Relaxed structures: Fm-3m MgS(100) on C2/c GdNbO4(110)

7 cells of MgS(100) on 3 of GdNbO4(110), with [001] along [001]; the film is strained by +1.9% and −2.4% in the plane and +0.4% along its normal. The learned potential PET-MAD placed the film on the substrate, for up to three pairs of terminations. DFT then relaxed up to 6 Å on each side of the interface, with the rest of the substrate held and the rest of the film rigid, and the same atoms of each slab alone.

The interface (24 Gd, 49 Mg, 24 Nb, 96 O and 49 S atoms), relaxed in r2SCAN+rVV10:
242
Lattice="5.095 0 0 -1.9509 18.3415 0 0 0 50.4" pbc="T T F"
O 1.645 6.082 7.203
O -0.704 12.196 7.203
O 2.043 18.31 7.203
Gd 0.195 4.344 7.669
Gd 2.942 10.458 7.669
Gd 0.593 16.571 7.669
O 1.021 2.259 7.78
O 3.767 8.373 7.78
O 1.419 14.487 7.78
O 3.651 2.837 8.114
O 1.302 8.951 8.114
O -1.046 15.065 8.114
Nb 4.958 0.909 8.45
Nb 2.61 7.023 8.45
Nb 0.261 13.137 8.45
O 3.957 5.699 8.779
O 1.608 11.812 8.779
O -0.74 17.926 8.779
O 1.31 4.39 9.454
O -1.039 10.504 9.454
O 1.708 16.618 9.454
Nb 2.514 2.932 9.625
Nb 0.165 9.046 9.625
Nb 2.912 15.16 9.625
O 3.851 1.056 10.04
O 1.502 7.17 10.04
O -0.847 13.284 10.04
O 1.349 1.692 10.496
O 4.095 7.806 10.496
O 1.746 13.92 10.496
O 3.699 3.663 10.85
O 1.35 9.777 10.85
O -0.998 15.891 10.85
Gd -0.094 5.662 10.897
Gd 2.653 11.775 10.897
Gd 0.304 17.889 10.897
Gd 4.831 2.081 12.098
O 1.038 4.053 12.133
Gd 2.482 8.195 12.098
O 3.785 10.166 12.133
Gd 0.133 14.309 12.098
O 1.436 16.28 12.133
O 3.419 6.012 12.531
O 1.07 12.125 12.531
O -1.278 18.239 12.531
O 3.22 0.532 12.837
O 0.871 6.646 12.837
O 3.618 12.76 12.837
Nb 2.268 4.708 13.345
Nb -0.08 10.822 13.345
Nb 2.666 16.936 13.345
O 3.462 3.314 13.606
O 1.113 9.428 13.606
O -1.236 15.542 13.606
O 0.876 2.101 14.103
O 3.622 8.215 14.103
O 1.273 14.329 14.103
Nb 2.069 0.708 14.364
Nb -0.279 6.822 14.364
Nb 2.467 12.935 14.364
O 1.117 4.883 14.872
O 3.864 10.997 14.872
O 1.515 17.111 14.872
O 3.665 5.518 15.178
O 1.316 11.632 15.178
O -1.032 17.745 15.178
O 3.263 1.371 15.616
Gd 4.617 3.333 15.629
O 0.914 7.485 15.616
Gd 2.268 9.447 15.629
O -1.434 13.599 15.616
Gd -0.08 15.56 15.629
O 0.677 1.738 16.875
Gd 2.069 5.891 16.862
O 3.423 7.852 16.875
Gd -0.279 12.005 16.862
O 1.075 13.966 16.875
Gd 2.467 18.118 16.862
O 3.021 3.706 17.314
O 0.672 9.82 17.314
O -1.676 15.933 17.314
O 0.474 4.34 17.62
O 3.22 10.454 17.62
O 0.871 16.568 17.62
Nb 1.87 2.402 18.128
Nb -0.478 8.516 18.128
Nb 2.268 14.63 18.128
O 3.064 1.009 18.389
O 0.715 7.122 18.389
O 3.462 13.236 18.389
O 3.224 5.909 18.886
O 0.876 12.023 18.886
O -1.473 18.137 18.886
Nb 4.418 4.516 19.147
Nb 2.069 10.63 19.147
Nb -0.279 16.743 19.147
O 0.72 2.577 19.655
O 3.466 8.691 19.655
O 1.117 14.805 19.655
O 3.267 3.212 19.961
O 0.918 9.326 19.961
O -1.43 15.44 19.961
Gd 4.233 1.018 20.417
O 0.506 5.201 20.389
Gd 1.869 7.149 20.416
O 3.241 11.289 20.422
Gd -0.503 13.273 20.42
O 0.916 17.377 20.41
Gd 1.639 3.593 21.582
O 3.004 5.554 21.643
O 0.625 11.647 21.646
Gd -0.647 9.664 21.665
Gd 2.124 15.803 21.696
O -1.691 17.764 21.749
O 2.545 1.402 21.947
O 0.239 7.509 22.045
O 2.991 13.662 22.047
O 0.012 2.112 22.36
O 2.807 8.196 22.445
O 0.521 14.274 22.594
Nb 1.857 12.359 22.82
Nb 1.543 0.136 22.919
Nb 4.199 6.231 22.903
O 0.172 4.705 23.151
O 3.185 11.059 23.171
O 0.76 17.01 23.197
O 2.568 3.522 23.661
O 0.555 9.645 23.798
Nb 3.995 2.29 23.909
O 3.377 15.827 23.869
Nb 1.785 8.211 24.07
O 2.965 6.351 24.322
Nb -0.331 14.646 24.293
O 0.427 0.516 24.412
O 2.94 0.889 24.507
O 1.008 12.485 24.461
O 0.53 6.894 24.67
Gd 1.385 4.798 25.01
Gd -0.747 11.052 24.987
Gd 2.084 17.334 25.048
O 2.986 8.98 25.283
O -1.289 13.362 25.285
O 4.575 3.206 25.403
O 0.754 15.521 25.532
Mg 3.46 8.336 27.162
Mg 3.786 3.141 27.35
Mg 3.613 13.559 27.339
S 3.419 0.502 27.527
S 3.491 5.78 27.51
S -1.504 16.245 27.49
Mg 0.994 15.787 27.636
Mg 0.902 0.602 27.744
S 1.199 3.31 27.65
S 0.934 8.428 27.661
S 3.675 10.957 27.676
S 1.116 13.365 27.745
Mg 0.926 5.958 28.027
Mg 1.158 10.907 28.024
S 0.828 0.51 30.233
Mg 3.379 0.514 30.194
S 3.527 3.133 30.23
Mg -1.342 16.174 30.212
S 1.212 16.223 30.201
Mg 0.979 3.144 30.27
Mg 3.503 5.761 30.258
Mg 1.013 8.39 30.304
S 3.56 8.355 30.28
Mg 3.672 10.97 30.331
S -1.375 13.598 30.261
Mg 1.176 13.593 30.283
S 0.961 5.758 30.382
S 1.119 10.963 30.409
Mg 0.785 0.502 32.889
S 3.332 0.502 32.889
S 0.87 3.122 32.889
Mg 3.417 3.122 32.889
Mg 0.955 5.742 32.889
S 3.503 5.742 32.889
S 1.04 8.363 32.889
Mg 3.588 8.363 32.889
Mg 1.126 10.983 32.889
S 3.673 10.983 32.889
Mg -1.337 13.603 32.889
S 1.211 13.603 32.889
S -1.251 16.223 32.889
Mg 1.296 16.223 32.889
S 0.785 0.502 35.488
Mg 3.332 0.502 35.488
Mg 0.87 3.122 35.488
S 3.417 3.122 35.488
S 0.955 5.742 35.488
Mg 3.503 5.742 35.488
Mg 1.04 8.363 35.488
S 3.588 8.363 35.488
S 1.126 10.983 35.488
Mg 3.673 10.983 35.488
S -1.337 13.603 35.488
Mg 1.211 13.603 35.488
Mg -1.251 16.223 35.488
S 1.296 16.223 35.488
Mg 0.785 0.502 38.087
S 3.332 0.502 38.087
S 0.87 3.122 38.087
Mg 3.417 3.122 38.087
Mg 0.955 5.742 38.087
S 3.503 5.742 38.087
S 1.04 8.363 38.087
Mg 3.588 8.363 38.087
Mg 1.126 10.983 38.087
S 3.673 10.983 38.087
Mg -1.337 13.603 38.087
S 1.211 13.603 38.087
S -1.251 16.223 38.087
Mg 1.296 16.223 38.087
S 0.784 0.499 40.655
Mg 3.332 0.502 40.735
Mg 0.87 3.123 40.735
S 3.417 3.119 40.655
S 0.955 5.739 40.655
Mg 3.502 5.743 40.735
Mg 1.04 8.363 40.735
S 3.587 8.36 40.655
S 1.125 10.98 40.655
Mg 3.673 10.983 40.735
S -1.337 13.6 40.655
Mg 1.211 13.603 40.735
Mg -1.252 16.224 40.735
S 1.296 16.22 40.655
Mg 0.783 0.502 43.165
Mg 3.416 3.123 43.165
Mg 0.954 5.743 43.165
Mg 3.586 8.363 43.165
Mg 1.124 10.983 43.165
Mg -1.338 13.603 43.165
Mg 1.295 16.224 43.165
S 3.331 0.499 43.35
S 0.869 3.119 43.35
S 3.502 5.739 43.35
S 1.04 8.36 43.35
S 3.672 10.98 43.35
S 1.21 13.6 43.35
S -1.252 16.22 43.35

The strained slab of Fm-3m MgS(100) alone (49 Mg and 49 S atoms), relaxed in r2SCAN+rVV10:
98
Lattice="5.095 0 0 -1.9509 18.3415 0 0 0 28.8" pbc="T T F"
S 3.393 0.547 6.525
S 0.931 3.167 6.525
S 3.564 5.788 6.525
S 1.101 8.408 6.525
S 3.734 11.028 6.525
S 1.272 13.648 6.525
S -1.19 16.268 6.525
Mg 0.846 0.548 6.714
Mg 3.478 3.168 6.714
Mg 1.016 5.789 6.714
Mg 3.649 8.409 6.714
Mg 1.187 11.029 6.714
Mg -1.276 13.649 6.714
Mg 1.357 16.27 6.714
S 0.846 0.549 9.22
Mg 3.394 0.549 9.155
Mg 0.931 3.169 9.155
S 3.479 3.169 9.22
S 1.017 5.789 9.22
Mg 3.564 5.79 9.155
Mg 1.102 8.41 9.155
S 3.65 8.409 9.22
S 1.187 11.03 9.22
Mg 3.735 11.03 9.155
S -1.275 13.65 9.22
Mg 1.272 13.65 9.155
Mg -1.19 16.27 9.155
S 1.358 16.27 9.22
Mg 0.847 0.552 11.8
S 3.395 0.552 11.8
S 0.932 3.172 11.8
Mg 3.48 3.172 11.8
Mg 1.018 5.793 11.8
S 3.565 5.793 11.8
S 1.103 8.413 11.8
Mg 3.65 8.413 11.8
Mg 1.188 11.033 11.8
S 3.736 11.033 11.8
Mg -1.274 13.653 11.8
S 1.273 13.653 11.8
S -1.189 16.273 11.8
Mg 1.359 16.273 11.8
S 0.847 0.552 14.4
Mg 3.395 0.552 14.4
Mg 0.932 3.172 14.4
S 3.48 3.172 14.4
S 1.018 5.793 14.4
Mg 3.565 5.793 14.4
Mg 1.103 8.413 14.4
S 3.65 8.413 14.4
S 1.188 11.033 14.4
Mg 3.736 11.033 14.4
S -1.274 13.653 14.4
Mg 1.273 13.653 14.4
Mg -1.189 16.273 14.4
S 1.359 16.273 14.4
Mg 0.847 0.552 16.999
S 3.395 0.552 16.999
S 0.932 3.172 16.999
Mg 3.48 3.172 16.999
Mg 1.018 5.793 16.999
S 3.565 5.793 16.999
S 1.103 8.413 16.999
Mg 3.65 8.413 16.999
Mg 1.188 11.033 16.999
S 3.736 11.033 16.999
Mg -1.274 13.653 16.999
S 1.273 13.653 16.999
S -1.189 16.273 16.999
Mg 1.359 16.273 16.999
S 0.847 0.549 19.566
Mg 3.394 0.552 19.647
Mg 0.932 3.173 19.647
S 3.479 3.169 19.566
S 1.017 5.79 19.566
Mg 3.565 5.793 19.647
Mg 1.103 8.413 19.647
S 3.65 8.41 19.566
S 1.188 11.03 19.566
Mg 3.735 11.033 19.647
S -1.275 13.65 19.566
Mg 1.273 13.653 19.647
Mg -1.189 16.274 19.647
S 1.358 16.27 19.566
Mg 0.846 0.553 22.076
Mg 3.478 3.173 22.076
Mg 1.016 5.793 22.076
Mg 3.649 8.413 22.076
Mg 1.186 11.033 22.076
Mg -1.276 13.654 22.076
Mg 1.357 16.274 22.076
S 3.394 0.549 22.261
S 0.931 3.169 22.261
S 3.564 5.79 22.261
S 1.102 8.41 22.261
S 3.735 11.03 22.261
S 1.272 13.65 22.261
S -1.19 16.27 22.261
